Relaxed surfaces of HfZnGa2 (P4/mmm)

Miller indices refer to the conventional cell with roughly a = 4.1 Å, c = 4.0 Å. A slab's termination, or an adsorbate's site, needn't be the most stable one. Unless it was free, the lattice is the bulk crystal's, which may come from another functional.

A (111) slab (8 Ga, 4 Hf and 4 Zn atoms), relaxed in RPBE:
16
Lattice="5.7732 0 0 2.8218 5.0366 0 0 0 22.0955" pbc="T T F"
Ga 2.884 0.021 7.236
Ga 1.428 2.505 7.236
Zn 4.261 2.497 7.249
Hf 8.586 5.031 7.632
Zn 1.517 0.889 9.816
Ga 4.33 0.869 9.845
Ga 2.875 3.353 9.845
Hf 5.755 3.373 9.878
Hf 2.969 1.74 12.218
Ga 5.85 1.76 12.25
Ga 4.394 4.243 12.25
Zn 7.207 4.223 12.28
Hf 0.138 0.081 14.464
Zn 4.463 2.615 14.846
Ga 3.019 0.055 14.86
Ga 1.523 2.607 14.86

A (111) slab with H added as an adsorbate (24 Ga, 1 H, 12 Hf and 12 Zn atoms), relaxed in RPBE with the first 24 atoms held:
49
Lattice="8.595 5.0366 0 -0.1296 10.0731 0 0 0 22.0955" pbc="T T F"
Ga 1.428 2.505 5.986
Zn 4.261 2.497 5.999
Ga 5.705 5.058 5.986
Zn 1.31 7.534 5.999
Ga 4.25 7.542 5.986
Zn 7.083 7.534 5.999
Ga 2.754 10.095 5.986
Ga 8.527 10.095 5.986
Ga 7.072 12.578 5.986
Hf 2.813 5.031 6.382
Hf 8.586 5.031 6.382
Hf 5.635 10.068 6.382
Zn 1.517 0.889 8.566
Hf -0.018 3.373 8.628
Ga 2.875 3.353 8.595
Hf 5.755 3.373 8.628
Ga 1.379 5.906 8.595
Zn 4.339 5.926 8.566
Ga 7.152 5.906 8.595
Ga -0.077 8.389 8.595
Hf 2.804 8.409 8.628
Ga 5.697 8.389 8.595
Ga 4.201 10.942 8.595
Zn 7.161 10.962 8.566
Ga 0.08 1.758 10.981
Zn 1.43 4.216 11.032
Ga 4.387 4.248 10.98
Zn 7.209 4.224 11.011
Hf 0.017 6.767 10.962
Ga 2.903 6.795 10.984
Hf 5.799 6.765 10.964
Ga 1.445 9.276 10.996
Zn 4.269 9.251 11.029
Ga 7.207 9.285 10.997
Hf 2.842 11.806 10.963
Ga 5.716 11.843 10.984
Hf 0.14 0.103 13.205
Hf 2.969 5.136 13.203
Hf 5.79 10.212 13.226
Ga 1.49 2.627 13.622
Zn 4.284 2.649 13.578
Ga 0.091 5.095 13.605
Ga 5.849 5.066 13.583
Zn 1.598 7.665 13.627
Ga 4.383 7.671 13.606
Zn 7.269 7.674 13.59
Ga 2.883 10.118 13.571
Ga 7.406 12.716 13.582
H 5.71 11.948 14.257

A (111) slab with H added as an adsorbate (24 Ga, 1 H, 12 Hf and 12 Zn atoms), relaxed in RPBE with the first 24 atoms held:
49
Lattice="8.595 5.0366 0 -0.1296 10.0731 0 0 0 22.0955" pbc="T T F"
Ga 1.428 2.505 5.986
Zn 4.261 2.497 5.999
Ga 5.705 5.058 5.986
Zn 1.31 7.534 5.999
Ga 4.25 7.542 5.986
Zn 7.083 7.534 5.999
Ga 2.754 10.095 5.986
Ga 8.527 10.095 5.986
Ga 7.072 12.578 5.986
Hf 2.813 5.031 6.382
Hf 8.586 5.031 6.382
Hf 5.635 10.068 6.382
Zn 1.517 0.889 8.566
Hf -0.018 3.373 8.628
Ga 2.875 3.353 8.595
Hf 5.755 3.373 8.628
Ga 1.379 5.906 8.595
Zn 4.339 5.926 8.566
Ga 7.152 5.906 8.595
Ga -0.077 8.389 8.595
Hf 2.804 8.409 8.628
Ga 5.697 8.389 8.595
Ga 4.201 10.942 8.595
Zn 7.161 10.962 8.566
Hf 2.968 1.746 10.947
Ga 5.713 11.797 10.942
Ga 0.084 1.716 10.988
Zn 1.425 4.216 11.033
Ga 4.414 4.232 11.015
Zn 7.212 4.228 11.045
Hf 0.013 6.771 10.957
Ga 2.905 6.769 10.959
Hf 5.789 6.783 10.956
Ga 1.465 9.264 11.04
Zn 4.253 9.26 11.023
Ga 7.229 9.266 10.999
Hf 2.962 5.131 13.203
Hf 5.799 10.168 13.195
Hf 0.023 10.129 13.275
Ga 7.017 12.699 13.497
Ga 1.519 2.621 13.606
Zn 4.393 2.631 13.614
Ga 0.085 5.116 13.585
Zn 1.634 7.631 13.587
Ga 4.38 7.679 13.594
Zn 7.294 7.658 13.606
Ga 2.947 10.189 13.596
Ga 5.839 5.123 13.652
H 0.188 8.462 14.371
